Relaxed structures: I41/amd Sn(100) on P63/mmc NiSb(10-11)

4 cells of Sn(100) on 3 of NiSb(10-11), with [012] along [1-10-1]; the film is strained by +0.6% and −3.9% in the plane and +1.2% along its normal. The learned potential PET-MAD placed the film on the substrate, for up to three pairs of terminations. DFT then relaxed up to 6 Å on each side of the interface, with the rest of the substrate held and the rest of the film rigid, and the same atoms of each slab alone.

The interface (Ni30Sb30Sn32), relaxed in r2SCAN+rVV10:
92
Lattice="-5.8722 -6.1253 0 5.8722 -6.1253 0 0 0 38.4" pbc="T T F"
Sb -1.961 -6.935 7.495
Sb 1.954 -6.935 7.495
Sb -0.003 -0.81 7.495
Sb -0.002 -9.847 7.952
Ni -3.917 -5.311 7.959
Ni -0.002 -5.311 7.959
Ni 3.913 -5.311 7.959
Sb -1.959 -3.722 7.952
Sb 1.956 -3.722 7.952
Ni -3.92 -7.509 9.171
Ni -0.005 -7.509 9.171
Ni 3.91 -7.509 9.171
Sb -3.916 -5.178 10.398
Sb -0.001 -5.178 10.398
Sb 3.914 -5.178 10.398
Ni -0.002 -9.635 10.577
Ni -1.959 -3.51 10.577
Ni 1.956 -3.51 10.577
Sb -1.96 -7.926 10.779
Sb 1.955 -7.926 10.779
Sb -0.003 -1.801 10.779
Ni -0.001 -11.755 12.017
Ni -1.959 -5.629 12.017
Ni 1.956 -5.629 12.017
Sb 0 -9.442 13.168
Sb -1.957 -3.316 13.168
Sb 1.957 -3.316 13.168
Ni -1.957 -7.754 13.403
Ni 1.957 -7.754 13.403
Ni 0 -1.629 13.403
Sb -3.915 -6.066 13.639
Sb 0 -6.066 13.639
Sb 3.915 -6.066 13.639
Ni -1.957 -9.878 14.815
Ni 1.957 -9.878 14.815
Ni 0 -3.753 14.815
Sb -1.951 -7.588 15.997
Sb 1.952 -7.588 15.997
Sb 0 -1.466 16.036
Ni -3.9 -5.895 16.223
Ni 0 -5.881 16.216
Ni 3.9 -5.895 16.224
Sb 0 -10.357 16.485
Sb -1.969 -4.182 16.452
Sb 1.969 -4.182 16.453
Ni -3.889 -8.014 17.64
Ni 0 -8.042 17.592
Ni 3.89 -8.014 17.64
Sb 0 -5.675 18.777
Sb -3.852 -5.749 18.881
Sb 3.852 -5.75 18.882
Ni 0 -10.15 19.047
Ni -2.015 -4.034 19.056
Ni 2.016 -4.034 19.056
Sb -1.921 -8.388 19.305
Sb 1.921 -8.389 19.305
Sb 0 -2.432 19.255
Ni 0.001 -0.133 20.209
Ni -1.613 -6.135 20.666
Ni 1.617 -6.136 20.664
Sn -2.827 -3.992 21.646
Sn 2.826 -3.991 21.646
Sn -0.001 -10.49 21.841
Sn 0.001 -7.606 22.175
Sn 0 -4.529 22.279
Sn -0.002 -1.55 22.286
Sn -3.048 -7.056 22.589
Sn 3.046 -7.056 22.592
Sn -0.001 -11.03 24.886
Sn -2.921 -8.716 25.24
Sn 2.918 -8.716 25.241
Sn -0.001 -4.958 25.164
Sn -0.002 -7.987 25.285
Sn -2.967 -5.584 25.285
Sn 2.965 -5.583 25.286
Sn -0.002 -1.871 25.357
Sn 0.003 -10.136 28.258
Sn 0.003 -7.073 28.258
Sn -2.933 -6.571 28.258
Sn 2.94 -6.571 28.258
Sn 0.003 -4.01 28.258
Sn -2.933 -3.508 28.258
Sn 2.94 -3.508 28.258
Sn 0.003 -0.948 28.258
Sn -0.004 -11.086 31.129
Sn -2.938 -8.528 31.085
Sn 2.934 -8.528 31.085
Sn -0.004 -8.024 31.129
Sn -2.938 -5.465 31.085
Sn 2.934 -5.465 31.085
Sn -0.004 -4.961 31.129
Sn -0.004 -1.899 31.129

The strained slab of I41/amd Sn(100) alone (Sn32), relaxed in r2SCAN+rVV10:
32
Lattice="-5.8722 -6.1253 0 5.8722 -6.1253 0 0 0 22.4" pbc="T T F"
Sn 0.001 -10.065 6.849
Sn 0.001 -0.876 6.848
Sn 0.001 -7.002 6.852
Sn -2.935 -6.89 6.862
Sn 2.937 -6.889 6.86
Sn 0 -3.939 6.851
Sn -2.935 -3.827 6.863
Sn 2.937 -3.827 6.859
Sn -2.934 -8.604 9.629
Sn 2.938 -8.603 9.632
Sn -2.934 -5.54 9.631
Sn 2.938 -5.54 9.628
Sn 0.002 -11.307 9.65
Sn 0.002 -8.245 9.652
Sn 0.002 -5.182 9.653
Sn 0.002 -2.119 9.651
Sn 0.001 -10.238 12.654
Sn 0.001 -7.175 12.654
Sn -2.935 -6.673 12.653
Sn 2.937 -6.673 12.653
Sn 0.001 -4.112 12.654
Sn -2.935 -3.61 12.653
Sn 2.937 -3.61 12.653
Sn 0.001 -1.05 12.654
Sn -0.007 -11.188 15.525
Sn -2.941 -8.63 15.481
Sn 2.931 -8.63 15.481
Sn -0.007 -8.126 15.525
Sn -2.941 -5.567 15.481
Sn 2.931 -5.567 15.481
Sn -0.007 -5.063 15.525
Sn -0.007 -2 15.525

The interface (Ni30Sb30Sn32), relaxed in r2SCAN+rVV10:
92
Lattice="-5.8722 -6.1253 0 5.8722 -6.1253 0 0 0 38.4" pbc="T T F"
Ni -1.959 -9.238 7.254
Ni 1.956 -9.238 7.254
Ni -0.002 -3.113 7.254
Sb -1.959 -6.927 7.968
Sb 1.956 -6.927 7.968
Sb -0.001 -0.802 7.968
Ni -3.916 -5.364 8.427
Ni -0.001 -5.364 8.427
Ni 3.914 -5.364 8.427
Sb -0.002 -9.838 8.543
Sb -1.959 -3.713 8.543
Sb 1.956 -3.713 8.543
Ni -3.92 -7.491 9.723
Ni -0.005 -7.491 9.723
Ni 3.91 -7.491 9.723
Sb -3.915 -5.192 10.942
Sb 0 -5.192 10.942
Sb 3.914 -5.192 10.942
Ni 0 -9.617 11.129
Ni -1.958 -3.491 11.129
Ni 1.957 -3.491 11.129
Sb -1.959 -7.927 11.339
Sb 1.956 -7.927 11.339
Sb -0.002 -1.802 11.339
Ni 0 -11.755 12.537
Ni -1.957 -5.63 12.537
Ni 1.957 -5.63 12.537
Sb 0 -9.442 13.714
Sb -1.957 -3.316 13.714
Sb 1.957 -3.316 13.714
Ni -1.957 -7.754 13.949
Ni 1.957 -7.754 13.949
Ni 0 -1.629 13.949
Sb -3.915 -6.066 14.184
Sb 0 -6.066 14.184
Sb 3.915 -6.066 14.184
Ni -1.95 -9.866 15.354
Ni 1.957 -9.889 15.351
Ni -0.008 -3.741 15.354
Sb -1.946 -7.574 16.567
Sb 1.957 -7.589 16.551
Sb -0.013 -1.449 16.567
Ni 0.01 -5.875 16.745
Ni 3.903 -5.875 16.745
Ni -3.916 -5.879 16.782
Sb -0.001 -10.331 17.028
Sb -1.958 -4.206 17.027
Sb 1.957 -4.177 17.005
Ni -3.916 -7.963 18.184
Ni 0.031 -8.001 18.191
Ni 3.882 -8.001 18.191
Sb 0.061 -5.694 19.342
Sb 3.851 -5.694 19.342
Sb -3.917 -5.703 19.493
Ni 1.956 -3.985 19.531
Ni -0.044 -10.219 19.563
Ni -1.917 -4.094 19.562
Sb -1.922 -8.46 19.833
Sb -0.038 -2.335 19.833
Sb 1.956 -8.582 19.882
Sn -0.775 -10.559 22.129
Sn -1.196 -4.432 22.128
Sn 1.952 -4.01 22.134
Sn 1.949 -6.973 22.512
Sn -3.924 -6.847 22.536
Sn -1.012 -7.432 22.712
Sn -0.964 -1.308 22.715
Sn 1.951 -9.978 23.101
Sn 1.947 -2.911 25.049
Sn -0.996 -5.263 25.535
Sn 4.891 -5.263 25.535
Sn -1.037 -8.344 25.645
Sn -3.924 -5.943 25.627
Sn -0.941 -2.219 25.647
Sn 1.948 -5.86 25.717
Sn 1.947 -8.876 25.82
Sn -0.987 -10.54 28.628
Sn 1.95 -10.038 28.627
Sn -0.987 -7.477 28.628
Sn -3.922 -6.975 28.627
Sn 1.95 -6.975 28.627
Sn -0.987 -4.414 28.628
Sn 1.95 -3.912 28.627
Sn -0.987 -1.352 28.628
Sn 1.944 -8.932 31.455
Sn -0.994 -8.428 31.498
Sn -3.928 -5.87 31.455
Sn 1.944 -5.87 31.455
Sn -0.994 -5.365 31.498
Sn 4.878 -5.365 31.498
Sn 1.944 -2.807 31.455
Sn -0.994 -2.303 31.498
